Relaxed structures: HfSF2

In HfSF2, every Hf atom was replaced by Ti, Zr or Sn. Each began in the structure of HfSF2, and the atoms and the lattice relaxed within its symmetry.

HfSF2 (P4/mmm), relaxed in WC (GPAW):
{"group": "P4/mmm", "cell": {"a": 4.134, "c": 4.825}, "sites": [["F", "2e", 0, 0.5, 0.5], ["Hf", "1d", 0.5, 0.5, 0.5], ["S", "1c", 0.5, 0.5, 0]]}

HfSF2 (P4/mmm), relaxed in r2SCAN+SOC (our DFT code):
{"group": "P4/mmm", "cell": {"a": 4.132, "c": 4.834}, "sites": [["F", "2e", 0, 0.5, 0.5], ["Hf", "1d", 0.5, 0.5, 0.5], ["S", "1c", 0.5, 0.5, 0]]}

HfSF2 (P4/mmm), relaxed in AM05 (SIESTA):
{"group": "P4/mmm", "cell": {"a": 4.126, "c": 4.813}, "sites": [["F", "2e", 0, 0.5, 0.5], ["Hf", "1d", 0.5, 0.5, 0.5], ["S", "1c", 0.5, 0.5, 0]]}

TiSF2 (P4/mmm), unstable to distortion according to a learned potential, relaxed in r2SCAN (our DFT code):
{"group": "P4/mmm", "cell": {"a": 3.889, "c": 4.626}, "sites": [["F", "2e", 0, 0.5, 0.5], ["S", "1c", 0.5, 0.5, 0], ["Ti", "1d", 0.5, 0.5, 0.5]]}

TiSF2 (P4/mmm), unstable to distortion according to a learned potential, relaxed in PBEsol (our DFT code):
{"group": "P4/mmm", "cell": {"a": 3.878, "c": 4.609}, "sites": [["F", "2e", 0, 0.5, 0.5], ["S", "1c", 0.5, 0.5, 0], ["Ti", "1d", 0.5, 0.5, 0.5]]}

TiSF2 (P4/mmm), unstable to distortion according to a learned potential, relaxed in WC (GPAW):
{"group": "P4/mmm", "cell": {"a": 3.887, "c": 4.609}, "sites": [["F", "2e", 0, 0.5, 0.5], ["S", "1c", 0.5, 0.5, 0], ["Ti", "1d", 0.5, 0.5, 0.5]]}

TiSF2 (P4/mmm), unstable to distortion according to a learned potential, relaxed in r2SCAN+SOC (our DFT code):
{"group": "P4/mmm", "cell": {"a": 3.889, "c": 4.626}, "sites": [["F", "2e", 0, 0.5, 0.5], ["S", "1c", 0.5, 0.5, 0], ["Ti", "1d", 0.5, 0.5, 0.5]]}

TiSF2 (P4/mmm), unstable to distortion according to a learned potential, relaxed in AM05 (SIESTA):
{"group": "P4/mmm", "cell": {"a": 3.901, "c": 4.615}, "sites": [["F", "2e", 0, 0.5, 0.5], ["S", "1c", 0.5, 0.5, 0], ["Ti", "1d", 0.5, 0.5, 0.5]]}

ZrSF2 (P4/mmm), relaxed in r2SCAN (our DFT code) (doubtful):
{"group": "P4/mmm", "cell": {"a": 4.173, "c": 4.883}, "sites": [["F", "2e", 0, 0.5, 0.5], ["S", "1c", 0.5, 0.5, 0], ["Zr", "1d", 0.5, 0.5, 0.5]]}

ZrSF2 (P4/mmm), relaxed in PBEsol (our DFT code):
{"group": "P4/mmm", "cell": {"a": 4.157, "c": 4.863}, "sites": [["F", "2e", 0, 0.5, 0.5], ["S", "1c", 0.5, 0.5, 0], ["Zr", "1d", 0.5, 0.5, 0.5]]}

ZrSF2 (P4/mmm), relaxed in WC (GPAW):
{"group": "P4/mmm", "cell": {"a": 4.146, "c": 4.861}, "sites": [["F", "2e", 0, 0.5, 0.5], ["S", "1c", 0.5, 0.5, 0], ["Zr", "1d", 0.5, 0.5, 0.5]]}

ZrSF2 (P4/mmm), relaxed in r2SCAN+SOC (our DFT code):
{"group": "P4/mmm", "cell": {"a": 4.172, "c": 4.883}, "sites": [["F", "2e", 0, 0.5, 0.5], ["S", "1c", 0.5, 0.5, 0], ["Zr", "1d", 0.5, 0.5, 0.5]]}

ZrSF2 (P4/mmm), relaxed in AM05 (SIESTA):
{"group": "P4/mmm", "cell": {"a": 4.179, "c": 4.865}, "sites": [["F", "2e", 0, 0.5, 0.5], ["S", "1c", 0.5, 0.5, 0], ["Zr", "1d", 0.5, 0.5, 0.5]]}

SnSF2 (P4/mmm), unstable to distortion according to a learned potential, relaxed in r2SCAN (our DFT code) (doubtful):
{"group": "P4/mmm", "cell": {"a": 4.165, "c": 4.749}, "sites": [["F", "2e", 0, 0.5, 0.5], ["S", "1c", 0.5, 0.5, 0], ["Sn", "1d", 0.5, 0.5, 0.5]]}

SnSF2 (P4/mmm), unstable to distortion according to a learned potential, relaxed in PBEsol (our DFT code):
{"group": "P4/mmm", "cell": {"a": 4.195, "c": 4.796}, "sites": [["F", "2e", 0, 0.5, 0.5], ["S", "1c", 0.5, 0.5, 0], ["Sn", "1d", 0.5, 0.5, 0.5]]}

SnSF2 (P4/mmm), unstable to distortion according to a learned potential, relaxed in WC (GPAW):
{"group": "P4/mmm", "cell": {"a": 4.188, "c": 4.793}, "sites": [["F", "2e", 0, 0.5, 0.5], ["S", "1c", 0.5, 0.5, 0], ["Sn", "1d", 0.5, 0.5, 0.5]]}

SnSF2 (P4/mmm), unstable to distortion according to a learned potential, relaxed in r2SCAN+SOC (our DFT code):
{"group": "P4/mmm", "cell": {"a": 4.163, "c": 4.752}, "sites": [["F", "2e", 0, 0.5, 0.5], ["S", "1c", 0.5, 0.5, 0], ["Sn", "1d", 0.5, 0.5, 0.5]]}

SnSF2 (P4/mmm), unstable to distortion according to a learned potential, relaxed in AM05 (SIESTA):
{"group": "P4/mmm", "cell": {"a": 4.286, "c": 4.919}, "sites": [["F", "2e", 0, 0.5, 0.5], ["S", "1c", 0.5, 0.5, 0], ["Sn", "1d", 0.5, 0.5, 0.5]]}

TiSF2 (P4/mmm), held on the lattice of HfSF2, relaxed in r2SCAN (our DFT code):
{"group": "P4/mmm", "cell": {"a": 4.133, "c": 4.837}, "sites": [["F", "2e", 0, 0.5, 0.5], ["S", "1c", 0.5, 0.5, 0], ["Ti", "1d", 0.5, 0.5, 0.5]]}

TiSF2 (P4/mmm), held on the lattice of HfSF2, relaxed in PBEsol (our DFT code):
{"group": "P4/mmm", "cell": {"a": 4.127, "c": 4.822}, "sites": [["F", "2e", 0, 0.5, 0.5], ["S", "1c", 0.5, 0.5, 0], ["Ti", "1d", 0.5, 0.5, 0.5]]}

TiSF2 (P4/mmm), held on the lattice of HfSF2, relaxed in WC (GPAW):
{"group": "P4/mmm", "cell": {"a": 4.133, "c": 4.826}, "sites": [["F", "2e", 0, 0.5, 0.5], ["S", "1c", 0.5, 0.5, 0], ["Ti", "1d", 0.5, 0.5, 0.5]]}

TiSF2 (P4/mmm), held on the lattice of HfSF2, relaxed in r2SCAN+SOC (our DFT code):
{"group": "P4/mmm", "cell": {"a": 4.133, "c": 4.834}, "sites": [["F", "2e", 0, 0.5, 0.5], ["S", "1c", 0.5, 0.5, 0], ["Ti", "1d", 0.5, 0.5, 0.5]]}

TiSF2 (P4/mmm), held on the lattice of HfSF2, relaxed in AM05 (SIESTA):
{"group": "P4/mmm", "cell": {"a": 4.126, "c": 4.813}, "sites": [["F", "2e", 0, 0.5, 0.5], ["S", "1c", 0.5, 0.5, 0], ["Ti", "1d", 0.5, 0.5, 0.5]]}
